Relaxed structures: Fm-3m PbSe(111) on R-3m Bi2Se3(0001)

2 cells of PbSe(111) on 2 of Bi2Se3(0001), with [1-10] along [1-210]; the film is strained by −4.5% and −4.5% in the plane and +5.8% along its normal. The learned potential PET-MAD placed the film on the substrate, for up to three pairs of terminations. DFT then relaxed up to 6 Å on each side of the interface, with the rest of the substrate held and the rest of the film rigid, and the same atoms of each slab alone.

The strained slab of Fm-3m PbSe(111) alone (14 Pb and 14 Se atoms), relaxed in r2SCAN+rVV10:
28
Lattice="4.1476 0 0 0 7.1838 0 0 0 40.32" pbc="T T F"
Pb 4.136 7.077 7.472
Se 2.062 1.28 8.783
Se 4.135 4.774 9.011
Pb 2.062 5.994 10.692
Pb 4.136 2.41 10.916
Se 2.062 3.634 12.6
Se 4.135 0.034 12.743
Pb 2.062 1.236 14.53
Pb 4.135 4.828 14.53
Se 4.135 2.433 16.407
Se 2.062 6.025 16.407
Pb 4.135 0.039 18.284
Pb 2.062 3.631 18.284
Se 2.062 1.236 20.161
Se 4.135 4.828 20.161
Pb 4.135 2.433 22.038
Pb 2.062 6.025 22.038
Se 4.135 0.039 23.915
Se 2.062 3.631 23.915
Pb 2.062 1.236 25.792
Pb 4.135 4.828 25.792
Se 2.063 6.008 27.611
Se 4.138 2.45 27.724
Pb 2.067 3.662 29.441
Pb 4.14 0.073 29.684
Se 2.067 1.243 31.386
Se 4.14 4.829 31.58
Pb 2.066 6.164 32.966
